Relaxed point defects in Si18C20N4Al5P (Pm)

Each is one defect in a periodic cell, named by the atoms that it adds and removes. Nearby atoms may have rearranged, and its site needn't be the most stable one. Unless it was free, the lattice is the bulk crystal's, which may come from another functional.

One interstitial C atom (Al20C81N16P4Si72, charge -4), loosely relaxed in r2SCAN:
193
Lattice="10.6704 -6.1731 -0.0008 10.6704 6.1731 -0.0008 -0.0091 0 15.1187" pbc="T T T"
Si 10.679 -3.087 0.008
Si 5.331 0.008 0.005
Si 16.001 -0.009 0.004
C 13.299 -1.479 1.799
C 2.629 1.479 1.799
C 5.403 3.086 1.801
C 8 -4.629 1.871
C 5.333 -3.087 1.87
C 10.68 -3.087 1.885
C 8.001 -1.546 1.871
C 18.68 -1.535 1.878
C 5.331 0.012 1.887
C 10.661 0.001 1.882
C 16.001 -0.014 1.886
C 21.331 -0.002 1.881
C 8.009 1.534 1.879
C 13.342 1.554 1.879
C 10.667 3.086 1.877
C 13.343 4.619 1.879
Si 9.786 -4.608 2.486
Si 7.107 -3.087 2.471
Si 9.786 -1.567 2.487
Si 4.462 -1.524 2.486
Si 1.793 0.014 2.463
Si 7.094 -0.005 2.49
Si 12.462 -0.015 2.463
Si 17.765 0.003 2.489
Si 9.776 1.534 2.486
Si 15.132 1.523 2.485
Si 7.092 3.086 2.457
Si 12.454 3.086 2.48
Si 9.776 4.638 2.486
Si 12.582 -3.087 2.653
Si 15.04 -1.67 2.654
Si 4.369 1.671 2.655
C 14.212 -3.088 3.615
N 1.808 0.022 4.24
N 12.478 -0.023 4.24
N 7.071 3.085 4.228
N 9.714 -4.658 4.262
N 7.095 -3.088 4.257
N 4.453 -1.608 4.264
N 9.713 -1.517 4.262
N 7.181 -0.039 4.269
N 17.852 0.038 4.267
N 9.778 1.542 4.261
N 15.123 1.606 4.262
N 12.432 3.086 4.253
N 9.778 4.629 4.261
N 12.05 -3.086 4.366
N 15.307 -1.219 4.368
N 4.636 1.217 4.368
Al 15.805 -3.088 4.847
Al 10.709 -6.146 4.933
Al 13.422 -4.46 4.855
Al 13.422 -1.717 4.853
Al 2.674 -1.524 4.937
Al 10.709 -0.029 4.933
Al 13.344 1.522 4.936
Al 7.964 1.566 4.936
Al 10.654 3.086 4.95
Al 7.963 4.605 4.936
Al 7.997 -4.617 4.973
Al 10.453 -3.087 5.032
Al 7.997 -1.558 4.973
Al 5.444 -0.166 5.035
Al 16.114 0.164 5.034
Al 15.99 3.085 4.968
C 7.99 -4.505 6.948
C 13.33 -4.51 6.899
C 15.904 -3.087 6.933
C 7.989 -1.669 6.948
C 13.33 -1.664 6.899
C 0.109 0.002 6.876
C 10.78 -0.003 6.875
C 7.989 1.658 6.913
C 13.328 1.656 6.913
C 7.988 4.514 6.913
C 13.329 4.515 6.913
C 10.535 -3.087 7.008
C 5.474 -0.042 6.953
C 16.145 0.041 6.952
C 10.576 3.086 6.951
C 15.919 3.086 6.976
Si 11.567 -4.624 7.506
P 14.188 -3.087 7.485
Si 11.568 -1.55 7.506
Si 16.881 -1.55 7.511
Al 3.583 0.014 7.511
Al 8.917 0.004 7.528
Al 14.254 -0.015 7.51
Al 19.588 -0.004 7.527
Si 6.21 1.549 7.512
Si 11.557 1.538 7.514
P 8.849 3.086 7.496
P 14.187 3.086 7.502
Si 11.558 4.634 7.515
P 8.847 -3.087 7.554
Si 6.232 -1.56 7.578
Si 16.902 1.559 7.577
C 11.551 -4.632 9.431
C 8.868 -3.087 9.404
C 14.213 -3.087 9.372
C 11.551 -1.541 9.431
C 16.887 -1.543 9.434
C 6.217 1.543 9.436
C 11.551 1.541 9.432
C 8.878 3.086 9.369
C 14.212 3.086 9.371
C 11.551 4.632 9.432
C 6.223 -1.554 9.472
C 3.549 -0.001 9.513
C 8.884 0.001 9.517
C 14.219 0.001 9.512
C 19.554 -0.001 9.516
C 16.893 1.554 9.471
Si 12.432 -3.086 10.039
Si 15.106 -1.532 10.046
Si 4.436 1.532 10.047
Si 9.773 1.529 10.049
Si 7.09 3.087 10.043
Si 12.427 3.087 10.041
Si 9.773 4.644 10.049
Si 9.775 -4.646 10.055
Si 7.095 -3.086 10.086
Si 4.436 -1.528 10.054
Si 9.775 -1.528 10.055
Si 1.781 0.003 10.06
Si 7.114 0.002 10.066
Si 12.452 -0.003 10.059
Si 17.785 -0.002 10.066
Si 15.106 1.528 10.053
C 12.448 -3.086 11.948
C 9.772 -4.617 11.961
C 7.116 -3.086 11.978
C 4.439 -1.559 11.96
C 9.772 -1.555 11.96
C 15.11 -1.555 11.956
C 1.759 0.001 11.971
C 7.096 -0.001 11.971
C 12.429 0 11.97
C 17.766 0.002 11.97
C 4.44 1.556 11.957
C 9.774 1.557 11.963
C 15.109 1.559 11.959
C 7.115 3.087 11.953
C 12.449 3.087 11.953
C 9.774 4.616 11.963
Si 11.547 -4.623 12.578
Si 8.889 -3.086 12.594
Si 14.222 -3.086 12.588
Si 6.214 -1.544 12.588
Si 11.547 -1.549 12.578
Si 16.885 -1.541 12.578
Si 3.552 -0.001 12.567
Si 8.88 -0.002 12.569
Si 14.222 0.002 12.566
Si 19.551 0.002 12.568
Si 6.214 1.541 12.579
Si 11.552 1.543 12.58
Si 16.884 1.544 12.587
Si 8.883 3.087 12.587
Si 14.223 3.087 12.585
Si 11.552 4.63 12.58
C 11.542 -4.624 14.46
C 8.885 -3.086 14.48
C 14.216 -3.086 14.467
C 6.213 -1.543 14.477
C 11.542 -1.549 14.46
C 16.887 -1.537 14.46
C 3.557 -0.006 14.455
C 8.884 -0.001 14.47
C 14.227 0.006 14.454
C 19.555 0.001 14.47
C 6.217 1.538 14.461
C 11.552 1.544 14.481
C 16.884 1.542 14.476
C 8.88 3.086 14.484
C 14.217 3.087 14.476
C 11.552 4.629 14.481
Si 10.664 -6.162 15.099
Si 7.991 -4.626 15.096
Si 5.329 -3.087 15.097
Si 2.668 -1.536 15.1
Si 7.991 -1.547 15.096
Si 13.323 -1.532 15.096
Si 18.654 -1.539 15.098
Si 10.664 -0.012 15.099
Si 2.652 1.532 15.097
Si 7.984 1.538 15.099
Si 13.338 1.536 15.099
Si 5.335 3.087 15.098
Si 10.66 3.087 15.099

One interstitial C atom (Al20C81N16P4Si72, charge +3, atomic moments summing to 0.6 μB), loosely relaxed in r2SCAN:
193
Lattice="10.6704 -6.1731 -0.0008 10.6704 6.1731 -0.0008 -0.0091 0 15.1187" pbc="T T T"
C 16.017 3.07 1.846
C 8.01 -4.632 1.873
C 13.335 -4.62 1.871
C 10.666 -3.078 1.879
C 16.001 -3.083 1.869
C 2.669 -1.542 1.87
C 8.006 -1.543 1.874
C 13.337 -1.536 1.876
C 0.005 0.003 1.88
C 5.341 0.004 1.875
C 10.673 0.007 1.882
C 16.012 -0.002 1.875
C 8.002 1.547 1.877
C 13.34 1.548 1.873
C 10.664 3.089 1.877
C 8.004 4.629 1.874
Si 4.463 -1.567 2.413
Si 9.785 -4.624 2.475
Si 7.118 -3.091 2.462
Si 12.441 -3.074 2.472
Si 9.782 -1.535 2.479
Si 15.114 -1.539 2.473
Si 1.786 0.011 2.461
Si 7.128 -0.001 2.463
Si 12.455 0.007 2.48
Si 17.793 0 2.476
Si 9.779 1.546 2.477
Si 15.12 1.538 2.467
Si 4.439 1.555 2.456
Si 7.105 3.09 2.468
Si 12.441 3.084 2.458
Si 9.779 4.634 2.473
N 7.116 -3.094 4.241
N 12.432 -3.073 4.248
N 4.483 -1.594 4.175
N 4.436 1.552 4.25
N 7.089 3.088 4.246
N 12.432 3.096 4.25
N 9.793 -4.624 4.258
N 9.779 -1.528 4.26
N 15.112 -1.54 4.253
N 1.804 0.01 4.253
N 7.126 -0.003 4.263
N 12.467 0.017 4.261
N 17.808 0.001 4.256
N 15.121 1.537 4.25
N 9.774 1.553 4.26
N 9.78 4.637 4.259
Al 2.7 -1.547 4.812
Al 5.324 -0.01 4.774
Al 8.015 -4.622 4.948
Al 10.656 -3.069 4.948
Al 15.984 -3.074 4.94
Al 0.017 0.005 4.918
Al 16.025 -0.005 4.945
Al 7.995 1.564 4.941
Al 13.347 1.566 4.946
Al 10.65 3.093 4.937
Al 16.024 3.051 4.935
Al 7.994 4.617 4.947
Al 13.329 -4.602 4.951
Al 8.007 -1.564 4.95
Al 13.334 -1.54 4.952
Al 10.686 0.014 4.953
C 4.161 -0.626 6.544
C 3.139 -1.553 6.781
C 8.025 -4.523 6.916
C 13.219 -4.38 6.91
C 15.87 -3.102 6.941
C 7.994 -1.653 6.921
C 13.317 -1.602 6.919
C 5.403 -0.141 6.892
C 0.138 0.037 6.877
C 10.78 0.042 6.884
C 16.119 -0.017 6.877
C 7.945 1.634 6.91
C 13.335 1.732 6.918
C 10.568 3.094 6.946
C 7.979 4.504 6.916
C 10.543 -3.031 6.951
C 16.001 3.012 6.96
Si 11.469 -4.521 7.549
P 8.851 -3.081 7.522
P 14.159 -3.02 7.527
Si 16.877 -1.553 7.535
Si 11.548 -1.498 7.538
Al 8.92 0.005 7.546
Al 14.262 0.029 7.544
Si 16.941 1.481 7.544
Si 6.186 1.58 7.535
Si 11.566 1.563 7.549
P 8.807 3.074 7.52
Si 6.297 -1.679 7.606
Al 19.549 -0.008 7.555
P 14.325 3.016 7.561
Si 11.291 4.668 7.622
Al 2.999 0.224 7.841
C 11.537 -4.622 9.447
C 8.872 -3.085 9.375
C 14.198 -3.074 9.375
C 16.877 -1.554 9.433
C 11.542 -1.53 9.437
C 6.181 1.51 9.418
C 11.55 1.55 9.438
C 16.896 1.525 9.443
C 8.862 3.072 9.367
C 14.232 3.092 9.379
C 11.559 4.635 9.446
C 6.21 -1.555 9.459
C 8.875 0 9.517
C 14.215 0.01 9.517
C 19.551 -0.008 9.522
C 3.507 0.003 9.617
Si 7.074 3.076 10.048
Si 9.752 -4.642 10.073
Si 7.098 -3.109 10.074
Si 12.415 -3.064 10.065
Si 4.438 -1.535 10.084
Si 9.767 -1.524 10.064
Si 15.101 -1.519 10.064
Si 7.116 -0.009 10.077
Si 12.448 0.004 10.075
Si 17.779 -0.016 10.081
Si 9.769 1.52 10.061
Si 15.122 1.512 10.074
Si 4.422 1.553 10.086
Si 12.437 3.069 10.055
Si 9.731 4.632 10.077
Si 1.728 0.017 10.167
C 7.107 3.077 11.948
C 12.451 3.092 11.95
C 9.765 -4.617 11.97
C 7.112 -3.09 11.964
C 12.441 -3.083 11.962
C 4.435 -1.552 11.972
C 9.77 -1.555 11.966
C 15.104 -1.553 11.964
C 1.735 0.003 12.021
C 7.088 0 11.973
C 12.427 0.004 11.975
C 17.763 -0.009 11.976
C 4.431 1.563 11.976
C 9.773 1.555 11.961
C 15.11 1.557 11.968
C 9.772 4.609 11.967
Si 11.534 -4.612 12.599
Si 8.883 -3.083 12.588
Si 14.214 -3.077 12.589
Si 16.88 -1.551 12.575
Si 6.215 -1.546 12.58
Si 11.545 -1.539 12.581
Si 3.542 0.004 12.578
Si 8.879 -0.001 12.565
Si 14.212 0.002 12.569
Si 19.546 -0.002 12.569
Si 6.211 1.543 12.58
Si 11.548 1.546 12.577
Si 16.887 1.539 12.578
Si 8.88 3.075 12.582
Si 14.221 3.086 12.585
Si 11.541 4.616 12.595
C 11.544 -4.619 14.489
C 8.88 -3.085 14.482
C 14.212 -3.081 14.482
C 6.215 -1.545 14.477
C 11.547 -1.541 14.481
C 16.885 -1.549 14.475
C 3.547 0.003 14.478
C 8.883 0.002 14.472
C 14.219 0.003 14.474
C 19.556 -0.003 14.472
C 6.214 1.548 14.477
C 11.549 1.548 14.477
C 16.891 1.539 14.471
C 8.878 3.085 14.478
C 14.217 3.087 14.476
C 11.545 4.624 14.485
Si 10.66 -6.171 15.085
Si 7.996 -4.631 15.083
Si 13.325 -4.623 15.082
Si 10.656 -3.078 15.093
Si 15.992 -3.084 15.081
Si 7.995 -1.541 15.082
Si 13.326 -1.536 15.086
Si 5.329 0.004 15.076
Si 10.661 0.003 15.086
Si 15.998 -0.002 15.08
Si 7.993 1.542 15.083
Si 13.328 1.544 15.081
Si 10.655 3.084 15.088
Si 16.001 3.077 15.069
Si 7.992 4.629 15.082
Si 13.326 4.629 15.076

One interstitial C atom (Al20C81N16P4Si72, charge -1, atomic moments summing to 0.5 μB), loosely relaxed in r2SCAN:
193
Lattice="10.6704 -6.1731 -0.0008 10.6704 6.1731 -0.0008 -0.0091 0 15.1187" pbc="T T T"
C 20.88 0.015 1.619
C 10.668 -3.111 1.89
C 16.011 -3.068 1.873
C 2.771 -1.568 1.893
C 13.326 -1.551 1.894
C 18.592 -1.563 1.87
C 8.013 -1.542 1.889
C 5.373 0.007 1.899
C 10.676 0.007 1.887
C 15.981 0.006 1.883
C 2.767 1.574 1.896
C 8.014 1.558 1.887
C 13.327 1.559 1.892
C 18.589 1.583 1.878
C 10.672 3.126 1.885
C 16.011 3.081 1.873
Si 9.689 -4.619 2.503
Si 7.088 -3.076 2.489
Si 12.448 -3.119 2.507
Si 4.514 -1.567 2.498
Si 9.793 -1.549 2.492
Si 15.108 -1.541 2.49
Si 7.15 0.007 2.497
Si 12.456 0.005 2.495
Si 17.762 0.011 2.486
Si 4.512 1.578 2.499
Si 9.795 1.563 2.491
Si 15.109 1.553 2.49
Si 7.09 3.091 2.486
Si 12.454 3.127 2.503
Si 9.687 4.626 2.486
C 0.46 0.039 2.687
Si 2.166 -0.004 2.681
N 9.693 -4.552 4.278
N 7.091 -3.073 4.261
N 12.443 -3.104 4.28
N 4.52 -1.567 4.271
N 9.794 -1.529 4.265
N 15.113 -1.537 4.268
N 7.161 0.01 4.27
N 12.472 0.006 4.273
N 17.785 0.008 4.267
N 4.522 1.582 4.271
N 9.796 1.552 4.264
N 15.114 1.55 4.268
N 7.1 3.095 4.258
N 12.448 3.115 4.277
N 9.717 4.588 4.26
N 2.139 0.003 4.45
Al 0.121 0.026 4.722
Al 7.979 -4.606 4.989
Al 10.644 -3.09 4.973
Al 16.02 -3.059 4.986
Al 8.012 -1.556 4.97
Al 13.334 -1.554 4.977
Al 18.663 -1.544 4.979
Al 5.376 0.007 4.965
Al 10.688 0.01 4.968
Al 16.013 0.006 4.969
Al 8.015 1.574 4.97
Al 13.335 1.566 4.977
Al 10.652 3.113 4.969
Al 16.016 3.075 4.987
Al 2.772 -1.594 5.055
Al 2.771 1.604 5.052
C 0.139 0.011 6.781
C 7.984 -4.507 6.944
C 7.993 -1.655 6.932
C 13.329 -1.649 6.94
C 5.452 0.007 6.894
C 10.783 0.008 6.894
C 16.116 0.008 6.896
C 7.994 1.671 6.931
C 13.329 1.664 6.94
C 7.988 4.524 6.937
C 13.352 -4.485 6.983
C 10.578 -3.076 6.965
C 15.916 -3.071 6.977
C 10.579 3.094 6.962
C 15.914 3.086 6.979
C 13.351 4.5 6.985
Si 11.56 -4.633 7.511
P 8.856 -3.083 7.522
P 14.199 -3.065 7.55
Si 6.223 -1.538 7.543
Si 11.555 -1.536 7.543
Si 16.895 -1.532 7.547
Al 8.916 0.008 7.545
Al 19.623 0.01 7.502
Si 6.223 1.553 7.542
Si 11.555 1.553 7.542
P 8.858 3.099 7.518
Si 11.56 4.652 7.509
Al 3.59 0.008 7.559
Al 14.252 0.008 7.552
Si 16.892 1.548 7.55
P 14.198 3.08 7.551
C 11.55 -4.629 9.431
C 8.877 -3.078 9.381
C 14.219 -3.07 9.4
C 11.547 -1.533 9.449
C 16.882 -1.535 9.447
C 6.217 1.549 9.45
C 11.548 1.549 9.448
C 16.881 1.55 9.449
C 8.878 3.094 9.379
C 14.219 3.085 9.4
C 11.55 4.645 9.43
C 6.216 -1.535 9.45
C 3.554 0.007 9.54
C 8.882 0.007 9.53
C 14.217 0.007 9.534
C 19.558 0.008 9.505
Si 9.774 -4.638 10.048
Si 12.426 -3.08 10.048
Si 12.425 3.096 10.047
Si 9.774 4.654 10.047
Si 7.092 -3.08 10.056
Si 4.439 -1.523 10.071
Si 9.769 -1.522 10.064
Si 15.106 -1.517 10.072
Si 1.78 0.008 10.067
Si 7.114 0.007 10.076
Si 12.447 0.008 10.075
Si 17.782 0.008 10.051
Si 4.439 1.538 10.07
Si 9.769 1.537 10.062
Si 15.105 1.532 10.073
Si 7.093 3.096 10.054
C 17.742 0.007 11.947
C 9.77 -4.611 11.959
C 7.11 -3.082 11.966
C 12.444 -3.08 11.957
C 4.437 -1.551 11.981
C 9.768 -1.551 11.976
C 15.099 -1.548 11.977
C 1.758 0.007 11.979
C 7.091 0.007 11.987
C 12.42 0.007 11.986
C 4.438 1.566 11.981
C 9.769 1.565 11.974
C 15.099 1.562 11.978
C 7.111 3.096 11.964
C 12.444 3.094 11.955
C 9.771 4.626 11.958
Si 19.518 0.008 12.526
Si 11.55 -4.619 12.573
Si 8.883 -3.085 12.589
Si 14.214 -3.079 12.591
Si 6.214 -1.541 12.587
Si 11.544 -1.542 12.585
Si 16.875 -1.535 12.573
Si 3.546 0.007 12.574
Si 8.878 0.007 12.574
Si 14.205 0.007 12.577
Si 16.875 1.548 12.575
Si 6.214 1.555 12.586
Si 11.545 1.556 12.584
Si 8.884 3.099 12.586
Si 14.213 3.093 12.591
Si 11.551 4.632 12.571
C 19.491 0.007 14.395
C 11.554 -4.627 14.477
C 8.877 -3.089 14.49
C 14.205 -3.086 14.491
C 6.216 -1.543 14.491
C 11.542 -1.547 14.49
C 16.866 -1.537 14.472
C 3.558 0.006 14.486
C 8.882 0.007 14.485
C 14.203 0.006 14.487
C 16.867 1.55 14.474
C 6.216 1.556 14.49
C 11.542 1.559 14.489
C 8.877 3.102 14.488
C 14.206 3.098 14.49
C 11.556 4.637 14.474
Si 21.263 0.002 14.98
Si 10.654 -3.098 15.107
Si 15.987 -3.076 15.094
Si 2.664 -1.524 15.111
Si 7.996 -1.543 15.1
Si 13.318 -1.544 15.103
Si 18.641 -1.53 15.084
Si 5.336 0.006 15.103
Si 10.661 0.006 15.095
Si 15.982 0.006 15.092
Si 2.662 1.534 15.113
Si 18.641 1.543 15.091
Si 7.997 1.556 15.098
Si 13.319 1.555 15.101
Si 10.657 3.109 15.101
Si 15.987 3.088 15.095

One interstitial C atom (Al20C81N16P4Si72, charge -3, atomic moments summing to 0.7 μB), relaxed in r2SCAN:
193
Lattice="10.6704 -6.1731 -0.0008 10.6704 6.1731 -0.0008 -0.0091 0 15.1187" pbc="T T T"
Si 15.992 -3.087 -0.001
Si 5.325 0.006 0.002
Si 15.995 -0.008 0.002
C 13.288 -1.488 1.802
C 2.617 1.484 1.799
C 10.661 -3.088 1.857
C 7.995 -1.546 1.869
C 18.667 -1.542 1.882
C 5.321 0.012 1.888
C 10.656 0.003 1.88
C 15.991 -0.015 1.889
C 21.326 -0.004 1.879
C 7.996 1.54 1.883
C 18.665 1.544 1.869
C 13.337 1.552 1.878
C 5.351 3.085 1.857
C 10.662 3.086 1.878
C 15.999 3.086 1.87
C 13.337 4.619 1.877
Si 9.779 -4.614 2.48
Si 7.103 -3.088 2.473
Si 12.505 -3.089 2.548
Si 9.779 -1.56 2.48
Si 4.456 -1.529 2.486
Si 1.782 0.006 2.466
Si 7.093 -0.005 2.492
Si 12.452 -0.008 2.467
Si 17.763 0.003 2.491
Si 9.769 1.538 2.488
Si 15.126 1.526 2.486
Si 7.081 3.086 2.481
Si 12.447 3.086 2.48
Si 9.769 4.634 2.487
Si 15.019 -1.638 2.641
Si 4.351 1.63 2.635
C 14.138 -3.092 3.693
N 1.821 0.022 4.244
N 12.491 -0.02 4.244
N 7.087 3.087 4.247
N 9.741 -4.645 4.258
N 7.101 -3.088 4.256
N 12.107 -3.078 4.275
N 4.457 -1.595 4.265
N 9.738 -1.528 4.258
N 7.196 -0.043 4.268
N 17.866 0.042 4.267
N 4.68 1.259 4.345
N 9.786 1.541 4.262
N 15.127 1.596 4.264
N 12.434 3.086 4.252
N 9.786 4.631 4.261
N 15.344 -1.256 4.351
Al 13.448 -4.509 4.879
Al 15.853 -3.085 4.898
Al 13.448 -1.662 4.881
Al 2.678 -1.533 4.945
Al 0.044 0.024 4.937
Al 10.714 -0.025 4.936
Al 13.349 1.533 4.944
Al 7.979 1.561 4.946
Al 7.979 4.611 4.946
Al 8.014 -4.61 4.972
Al 10.512 -3.086 5.013
Al 8.013 -1.564 4.972
Al 5.458 -0.153 5.028
Al 16.128 0.154 5.028
Al 10.658 3.086 4.955
Al 15.995 3.087 4.97
C 7.996 -4.505 6.943
C 13.335 -4.51 6.898
C 15.91 -3.087 6.947
C 7.996 -1.668 6.943
C 13.335 -1.663 6.9
C 0.114 0.001 6.876
C 5.475 -0.037 6.945
C 10.784 -0.002 6.875
C 16.146 0.037 6.946
C 7.993 1.658 6.919
C 13.332 1.659 6.916
C 7.993 4.515 6.919
C 13.332 4.514 6.916
C 10.554 -3.087 6.99
C 10.578 3.086 6.954
C 15.924 3.086 6.974
Si 11.571 -4.627 7.509
P 8.856 -3.087 7.545
P 14.193 -3.087 7.494
Si 11.571 -1.546 7.509
Si 16.889 -1.546 7.521
Al 3.588 0.009 7.519
Al 8.921 0.003 7.531
Al 14.259 -0.009 7.519
Al 19.592 -0.003 7.53
Si 6.218 1.546 7.521
Si 11.56 1.54 7.518
P 8.852 3.086 7.502
P 14.194 3.086 7.507
Si 11.56 4.633 7.518
Si 6.236 -1.558 7.574
Si 16.906 1.558 7.573
C 11.554 -4.633 9.429
C 8.875 -3.087 9.396
C 14.214 -3.087 9.373
C 11.553 -1.54 9.429
C 16.888 -1.543 9.439
C 6.218 1.543 9.439
C 11.552 1.542 9.432
C 8.88 3.086 9.372
C 14.214 3.086 9.372
C 11.552 4.631 9.432
C 6.225 -1.552 9.469
C 3.55 -0.001 9.515
C 8.885 0.001 9.519
C 14.22 0.001 9.515
C 19.555 -0.001 9.518
C 16.896 1.553 9.468
Si 12.431 -3.086 10.039
Si 15.107 -1.53 10.049
Si 7.092 3.087 10.048
Si 12.428 3.087 10.042
Si 9.776 -4.646 10.053
Si 7.098 -3.086 10.079
Si 4.438 -1.528 10.054
Si 9.776 -1.527 10.053
Si 1.782 0.001 10.059
Si 7.115 0.002 10.069
Si 12.452 -0.001 10.059
Si 17.785 -0.002 10.068
Si 4.437 1.531 10.05
Si 9.773 1.529 10.051
Si 15.109 1.529 10.054
Si 9.773 4.644 10.05
C 12.445 -3.086 11.948
C 9.769 -4.618 11.959
C 7.112 -3.086 11.973
C 4.437 -1.559 11.96
C 9.769 -1.555 11.959
C 15.107 -1.556 11.96
C 1.757 0 11.969
C 7.091 0.002 11.976
C 12.427 0.001 11.969
C 17.762 -0.001 11.975
C 4.437 1.556 11.96
C 9.772 1.558 11.965
C 15.107 1.559 11.959
C 7.112 3.087 11.958
C 12.447 3.087 11.953
C 9.772 4.615 11.964
Si 11.544 -4.626 12.571
Si 8.884 -3.087 12.586
Si 14.218 -3.086 12.586
Si 6.211 -1.544 12.585
Si 11.544 -1.547 12.571
Si 16.88 -1.545 12.585
Si 3.548 -0.002 12.563
Si 8.877 0 12.567
Si 14.218 0.002 12.563
Si 19.547 0 12.566
Si 6.21 1.545 12.585
Si 11.55 1.544 12.578
Si 16.882 1.544 12.585
Si 8.881 3.087 12.587
Si 14.22 3.086 12.583
Si 11.55 4.629 12.577
C 11.536 -4.627 14.456
C 8.875 -3.087 14.472
C 14.205 -3.087 14.471
C 6.208 -1.542 14.477
C 11.536 -1.547 14.457
C 16.877 -1.546 14.476
C 3.551 -0.007 14.455
C 8.878 0.001 14.472
C 14.221 0.005 14.455
C 19.548 -0.002 14.471
C 6.206 1.545 14.477
C 11.547 1.544 14.48
C 16.878 1.541 14.477
C 8.875 3.086 14.485
C 14.213 3.086 14.476
C 11.547 4.628 14.48
Si 10.657 -6.166 15.092
Si 10.655 -3.087 15.099
Si 2.662 -1.539 15.095
Si 7.985 -1.546 15.091
Si 13.316 -1.53 15.084
Si 18.65 -1.542 15.099
Si 10.657 -0.008 15.093
Si 2.645 1.528 15.083
Si 7.979 1.54 15.101
Si 13.332 1.538 15.094
Si 18.656 1.545 15.09
Si 10.655 3.086 15.097
Si 15.994 3.086 15.095
